Relaxed surfaces of Sm2O3 (Ia-3)

Miller indices refer to the conventional cell with roughly a = 10.9 Å. A slab's termination, or an adsorbate's site, needn't be the most stable one. Unless it was free, the lattice is the bulk crystal's, which may come from another functional.

A (111) slab (96 O and 64 Sm atoms), relaxed in r2SCAN:
160
Lattice="15.4619 0 0 7.7309 13.3904 0 0 0 27.0741" pbc="T T F"
O 5.859 3.375 7.813
O 9.609 3.386 7.813
O 7.724 6.629 7.813
O 7.953 0.035 8.138
O 3.785 6.486 8.138
O 11.455 6.87 8.138
O 17.499 3.586 8.312
O 15.645 6.757 8.298
O 9.817 9.833 8.312
O 13.491 9.853 8.298
O 17.249 10.171 8.298
O 19.069 13.362 8.312
Sm 7.731 4.463 8.545
Sm 6.135 1.324 8.711
Sm 11.248 4.651 8.711
Sm 5.81 7.416 8.711
Sm 13.52 7.57 8.651
Sm 17.608 7.923 8.651
Sm 15.258 11.287 8.651
Sm 9.661 1.392 8.88
Sm 4.105 4.328 8.88
Sm 15.562 4.542 8.901
Sm 9.426 7.671 8.88
Sm 11.614 11.033 8.901
Sm 19.209 11.206 8.901
Sm 13.213 0.936 9.145
Sm 1.935 1.48 9.145
Sm 8.045 10.975 9.145
O 15.16 2.178 9.297
O 21.458 12.04 9.297
O 9.768 12.563 9.297
O 13.41 5.256 9.536
O 19.667 8.985 9.536
O 13.309 12.539 9.536
O 4.098 1.95 9.697
O 11.725 2.574 9.697
O 7.37 8.867 9.697
O 7.651 2.401 9.897
O 9.557 5.426 9.897
O 5.984 5.564 9.897
O 17.243 7.805 10.882
O 13.6 7.946 10.882
O 15.543 11.03 10.882
O 15.795 4.529 11.131
O 11.487 10.838 11.131
O 19.104 11.414 11.131
O 9.829 0.851 11.257
O 3.553 4.453 11.257
O 9.811 8.086 11.257
O 13.431 0.851 11.392
O 1.753 1.333 11.392
O 8.009 11.206 11.392
Sm 15.166 2.382 11.779
Sm 13.757 5.711 11.755
Sm 19.099 9.058 11.755
Sm 21.278 11.944 11.779
Sm 13.529 12.011 11.755
Sm 9.941 12.456 11.779
Sm 11.536 2.241 11.967
Sm 3.904 2.279 11.967
Sm 7.753 8.87 11.967
Sm 15.462 8.927 11.956
Sm 7.99 2.116 12.129
Sm 5.568 5.413 12.129
Sm 9.634 5.862 12.129
Sm 17.44 5.857 12.147
Sm 11.814 8.749 12.147
Sm 17.132 12.175 12.147
O 5.955 3.166 12.526
O 9.742 3.574 12.526
O 7.495 6.65 12.526
O 4.172 0.011 12.675
O 13.367 3.608 12.675
O 5.654 9.772 12.675
O 11.816 6.45 12.758
O 19.43 7.008 12.758
O 15.14 13.323 12.758
O 15.382 6.838 13.038
O 17.311 9.902 13.038
O 13.693 10.041 13.038
O 15.542 2.089 14.036
O 9.5 12.277 14.036
O 21.344 12.415 14.036
O 11.494 1.919 14.316
O 3.646 2.477 14.316
O 8.053 8.995 14.316
O 17.557 5.319 14.399
O 11.29 8.916 14.399
O 17.539 12.545 14.399
O 7.966 2.277 14.548
O 5.72 5.353 14.548
O 9.507 5.761 14.548
Sm 3.648 0.178 14.927
Sm 5.828 3.065 14.945
Sm 13.484 3.07 14.927
Sm 9.893 3.514 14.945
Sm 7.472 6.811 14.945
Sm 6.061 10.142 14.927
Sm 0 0 15.118
Sm 7.709 0.057 15.107
Sm 11.558 6.648 15.107
Sm 3.926 6.685 15.107
Sm 17.167 3.216 15.319
Sm 15.757 6.545 15.295
Sm 13.251 9.862 15.295
Sm 9.663 10.306 15.319
Sm 17.377 10.374 15.295
Sm 19.556 13.259 15.319
O 13.709 7.594 15.682
O 17.493 8.075 15.682
O 15.184 11.111 15.682
O 5.651 0.84 15.817
O 11.908 4.474 15.817
O 5.633 8.076 15.817
O 15.129 4.398 15.943
O 19.551 10.903 15.943
O 11.706 11.48 15.943
O 1.862 0.981 16.192
O 13.681 1.122 16.192
O 7.65 11.287 16.192
O 9.477 3.363 17.177
O 5.905 3.501 17.177
O 7.811 6.526 17.177
O 8.091 0.06 17.377
O 3.737 6.353 17.377
O 11.364 6.977 17.377
O 17.514 3.67 17.538
O 9.884 9.778 17.538
O 18.988 13.332 17.538
O 15.764 6.749 17.778
O 13.425 9.754 17.778
O 17.197 10.277 17.778
Sm 13.527 7.447 17.929
Sm 17.711 7.991 17.929
Sm 15.148 11.343 17.929
Sm 6.036 1.256 18.194
Sm 15.362 4.385 18.173
Sm 11.357 4.599 18.194
Sm 5.8 7.535 18.194
Sm 19.445 11.111 18.173
Sm 11.579 11.284 18.173
Sm 13.316 1.004 18.423
Sm 1.942 1.357 18.423
Sm 9.652 1.511 18.363
Sm 4.214 4.276 18.363
Sm 9.327 7.603 18.363
Sm 7.935 11.03 18.423
Sm 7.731 4.463 18.529
O 15.279 2.17 18.776
O 13.424 5.341 18.762
O 19.586 8.955 18.762
O 21.405 12.147 18.776
O 9.702 12.464 18.776
O 13.375 12.484 18.762
O 4.007 2.057 18.937
O 11.677 2.441 18.937
O 7.509 8.892 18.937
O 7.737 2.298 19.261
O 5.852 5.541 19.261
O 9.603 5.552 19.261

A (110) slab (48 O and 32 Sm atoms), relaxed in r2SCAN with the first 33 atoms held:
80
Lattice="9.4684 0 0 -3.1561 8.9269 0 0 0 29.549" pbc="T T F"
Sm -0.198 3.068 11.838
Sm 2.958 7.531 11.838
O 5.758 0.898 11.911
O 7.017 3.619 12.003
O 3.861 5.301 11.99
Sm 3.354 0.976 12.081
O 0.705 4.471 13.453
O 7.136 6.459 13.545
Sm -2.958 8.787 13.528
O 3.98 2.545 13.679
Sm 6.312 2.232 13.771
Sm 0 6.695 13.771
O 8.644 1.918 13.863
Sm 2.958 4.603 14.013
O 2.332 6.931 13.996
O -0.705 8.92 14.088
O 5.608 0.845 15.539
Sm -0.198 3.488 15.461
O 6.867 3.566 15.63
O 5.608 8.09 15.551
Sm 3.354 1.396 15.703
Sm 6.51 5.859 15.703
O 4.229 5.431 15.777
O 2.083 3.337 15.868
O -0.555 5.752 15.856
Sm 3.354 7.671 15.946
O 2.332 0.077 17.319
Sm 6.51 2.092 17.394
O -0.555 2.277 17.411
O 2.083 6.558 17.544
Sm 0 0 17.636
Sm 3.156 4.463 17.636
O 4.229 2.369 17.728
O 2.547 3.604 7.862
O -0.87 5.147 7.915
Sm 2.931 8.053 7.886
O 0.666 8.079 7.977
Sm 3.363 1.435 8.107
Sm 6.526 5.877 8.142
O 5.176 7.683 8.132
O 5.782 1.217 8.224
O 1.199 1.09 8.307
Sm 0.328 3.249 8.298
O 5.515 4.548 9.551
Sm 0.176 6.575 9.553
O 2.606 6.776 9.668
Sm 9.421 0.044 9.807
O 8.408 2.131 9.826
Sm 3.179 4.482 9.861
O -2.124 6.827 9.959
O 3.741 2.219 10.172
Sm 6.154 2.374 10.154
O 0.873 4.365 10.187
Sm 6.1 5.737 11.636
O 1.061 1.125 11.679
O 0.533 7.617 11.656
O 5.233 7.944 11.781
Sm -0.21 6.851 17.839
O 6.869 6.651 17.877
O 3.969 8.837 17.958
Sm 2.982 1.298 19.345
O 6.891 3.22 19.409
O 4.236 5.569 19.448
O 2.097 3.487 19.458
Sm -0.178 3.102 19.584
O 0.681 0.867 19.703
O -0.558 5.418 19.691
Sm 2.966 7.508 19.654
O 0.696 8.07 19.745
Sm 6.511 5.53 19.971
O 7.135 0.035 21.067
O 4.068 2.033 21.158
Sm 3.447 4.318 21.195
Sm 0.027 6.741 21.332
Sm 6.331 2.311 21.367
O -2.221 7.207 21.409
O 2.148 6.14 21.495
Sm 9.21 0.235 21.577
O -0.787 2.429 21.669
O 5.615 4.401 21.734
